Relaxed point defects in Cu2SiTe2Se (Cmc21)

Each is one defect in a periodic cell, named by the atoms that it adds and removes. Nearby atoms may have rearranged, and its site needn't be the most stable one. Unless it was free, the lattice is the bulk crystal's, which may come from another functional.

Si in place of one Cu atom (Cu15Se8Si9Te16, charge +1), loosely relaxed in r2SCAN:
48
Lattice="0 -7.0228 6.6955 0 -7.0228 -6.6955 12.3274 0 0" pbc="T T T"
Se 12.289 -9.363 -4.344
Te 8.209 -9.336 -4.16
Se 6.215 -5.944 -4.228
Te 10.334 -5.776 -4.215
Te 4.161 -9.39 -4.104
Te 2.21 -5.905 -3.844
Cu 10.384 -8.204 -3.411
Cu 8.119 -4.74 -3.374
Si 0.028 -4.575 -3.389
Cu 1.931 -8.412 -3.339
Si 6.182 -8.136 -3.339
Cu 4.411 -4.671 -3.287
Se 12.161 -11.494 -1.16
Se 6.126 -8.156 -0.872
Te 10.248 -8.142 -0.869
Se 0.024 -4.587 -0.913
Se 6.224 -1.12 -0.891
Te 8.167 -11.711 -0.832
Te 2.024 -8.274 -0.805
Te 4.159 -4.735 -0.754
Te 8.181 -4.7 -0.841
Te 2.166 -1.285 -0.794
Te 10.321 -1.152 -0.849
Te 4.1 -11.844 -0.706
Cu 10.397 -12.747 -0.065
Si 12.245 -9.393 -0.1
Cu 10.396 -5.724 -0.066
Si 12.322 -2.388 -0.063
Si 6.226 -13.015 0.018
Cu 4.2 -9.353 0.045
Cu 8.093 -9.265 -0.018
Si 6.187 -5.95 0.002
Cu 1.933 -5.82 -0.044
Cu 8.151 -2.262 -0.004
Cu 4.378 -2.323 0.063
Si 1.803 -12.885 0.252
Se 0.037 -9.427 2.418
Te 8.216 -9.321 2.515
Se 6.116 -5.914 2.471
Te 10.198 -5.855 2.451
Te 1.931 -5.745 2.501
Te 4.124 -9.298 2.585
Si 12.159 -4.529 3.159
Cu 10.439 -8.276 3.316
Si 6.194 -8.104 3.311
Cu 8.055 -4.758 3.329
Cu 1.918 -8.159 3.351
Cu 4.136 -4.814 3.422

Si in place of one Cu atom (Cu15Se8Si9Te16, charge +2, atomic moments summing to 0.6 μB), loosely relaxed in r2SCAN:
48
Lattice="0 -7.0228 6.6955 0 -7.0228 -6.6955 12.3274 0 0" pbc="T T T"
Se 12.296 -9.393 -4.299
Te 8.206 -9.339 -4.15
Se 6.188 -5.934 -4.221
Te 10.299 -5.808 -4.172
Te 4.151 -9.358 -4.122
Te 2.123 -5.878 -3.974
Cu 10.389 -8.243 -3.362
Cu 8.096 -4.748 -3.352
Si 12.285 -4.547 -3.393
Cu 1.928 -8.383 -3.348
Si 6.181 -8.13 -3.346
Cu 4.334 -4.693 -3.325
Se 12.259 -11.575 -1.009
Se 6.145 -8.139 -0.883
Se 0.016 -4.572 -0.925
Se 6.191 -1.127 -0.909
Te 4.171 -11.779 -0.776
Te 8.181 -11.719 -0.825
Te 2.024 -8.249 -0.823
Te 10.265 -8.193 -0.825
Te 4.143 -4.726 -0.793
Te 8.194 -4.716 -0.822
Te 2.124 -1.25 -0.816
Te 10.278 -1.17 -0.827
Cu 1.927 -5.799 -0.08
Si 6.252 -13.04 0.033
Cu 10.412 -12.78 -0.016
Si 12.285 -9.391 -0.033
Cu 4.204 -9.297 0.002
Cu 8.086 -9.277 -0.001
Si 6.179 -5.941 -0.007
Cu 10.409 -5.749 -0.039
Si 12.277 -2.387 -0.023
Cu 4.33 -2.315 0.044
Cu 8.1 -2.279 0.008
Si 1.946 -12.859 0.126
Se 0.023 -9.391 2.444
Te 4.113 -9.304 2.549
Te 8.208 -9.334 2.531
Se 6.128 -5.912 2.462
Te 1.982 -5.765 2.47
Te 10.234 -5.84 2.494
Si 12.239 -4.578 3.2
Cu 10.407 -8.261 3.338
Cu 1.937 -8.157 3.334
Si 6.181 -8.11 3.294
Cu 8.068 -4.761 3.336
Cu 4.162 -4.78 3.361

One interstitial Cu atom (Cu33Se16Si16Te32, charge +1), relaxed in r2SCAN:
97
Lattice="0 -14.0455 0 -12.3274 -7.0228 0 0 -7.0228 -13.3911" pbc="T T T"
Cu -8.083 -23.345 -13.39
Cu -4.238 -23.348 -13.387
Cu -10.401 -19.818 -13.383
Cu -1.921 -19.814 -13.385
Se -0.007 -16.438 -10.951
Se -6.169 -12.915 -10.972
Se -0.002 -9.415 -10.952
Te -8.204 -23.37 -10.851
Se -6.173 -19.95 -10.937
Te -8.207 -16.331 -10.86
Te -4.115 -16.345 -10.856
Te -10.289 -12.845 -10.851
Te -2.031 -12.834 -10.851
Te -10.281 -19.86 -10.837
Te -2.041 -19.852 -10.839
Te -4.116 -9.334 -10.848
Si -12.321 -25.662 -10.064
Cu -10.408 -22.296 -10.052
Si -6.159 -22.166 -10.07
Cu -8.089 -18.755 -10.059
Cu -4.247 -18.769 -10.058
Si -12.323 -18.638 -10.063
Si -6.159 -15.119 -10.109
Cu -8.09 -11.757 -10.058
Cu -4.24 -11.765 -10.056
Cu -1.92 -8.245 -10.053
Cu -10.406 -15.273 -10.04
Cu -1.924 -15.266 -10.043
Se -6.159 -15.11 -7.649
Se -12.316 -11.645 -7.6
Se 0 -11.645 -7.598
Se -6.157 -8.171 -7.618
Te -10.305 -22.261 -7.501
Te -8.198 -18.763 -7.505
Te -4.137 -18.774 -7.501
Te -10.274 -15.265 -7.49
Te -2.064 -15.259 -7.497
Te -8.217 -11.718 -7.513
Te -4.12 -11.73 -7.508
Te -2.031 -8.212 -7.507
Si -6.167 -20.006 -6.73
Cu -10.411 -19.828 -6.687
Si -0.009 -16.46 -6.721
Cu -8.053 -16.326 -6.664
Cu -4.272 -16.33 -6.662
Si -6.169 -12.912 -6.74
Cu -10.398 -12.815 -6.702
Cu -1.922 -12.815 -6.706
Si 0 -9.438 -6.718
Cu -8.093 -9.291 -6.703
Cu -4.227 -9.298 -6.7
Cu -1.908 -5.782 -6.691
Cu -6.165 -17.5 -5.471
Se -6.172 -12.879 -4.255
Se -12.316 -9.416 -4.256
Se -0.026 -9.412 -4.253
Se -6.171 -5.951 -4.284
Te -10.297 -12.837 -4.159
Te -2.022 -12.831 -4.162
Te -8.211 -9.325 -4.16
Te -4.111 -9.34 -4.157
Te -2.048 -5.782 -4.154
Te -10.272 -19.838 -4.15
Te -8.195 -16.279 -4.092
Te -4.127 -16.295 -4.087
Cu -8.045 -18.752 -3.38
Si -12.318 -18.633 -3.362
Cu -8.105 -11.75 -3.352
Cu -4.224 -11.765 -3.352
Cu -10.402 -8.229 -3.359
Cu -1.932 -8.218 -3.358
Cu -4.285 -4.717 -3.38
Si 0 -4.589 -3.361
Cu -10.485 -15.237 -3.31
Cu -1.844 -15.231 -3.309
Si -6.158 -15.028 -3.29
Si -6.158 -8.178 -3.334
Se -12.324 -18.664 -0.902
Se -6.158 -15.131 -0.855
Se -12.322 -11.641 -0.902
Se -6.157 -8.148 -0.883
Te -8.203 -18.75 -0.827
Te -10.291 -15.238 -0.785
Te -2.046 -15.229 -0.792
Te -8.214 -11.719 -0.813
Te -4.123 -11.727 -0.808
Te -10.297 -8.213 -0.813
Te -2.038 -8.204 -0.818
Te -4.132 -4.714 -0.823
Cu -10.399 -19.822 -0.006
Si -6.168 -12.907 -0.007
Si -0.008 -9.429 -0.025
Cu -8.096 -9.289 -0.011
Cu -4.224 -9.293 -0.007
Si -6.168 -5.921 -0.039
Cu -1.922 -5.773 -0.007
Si 0 -2.407 -0.027
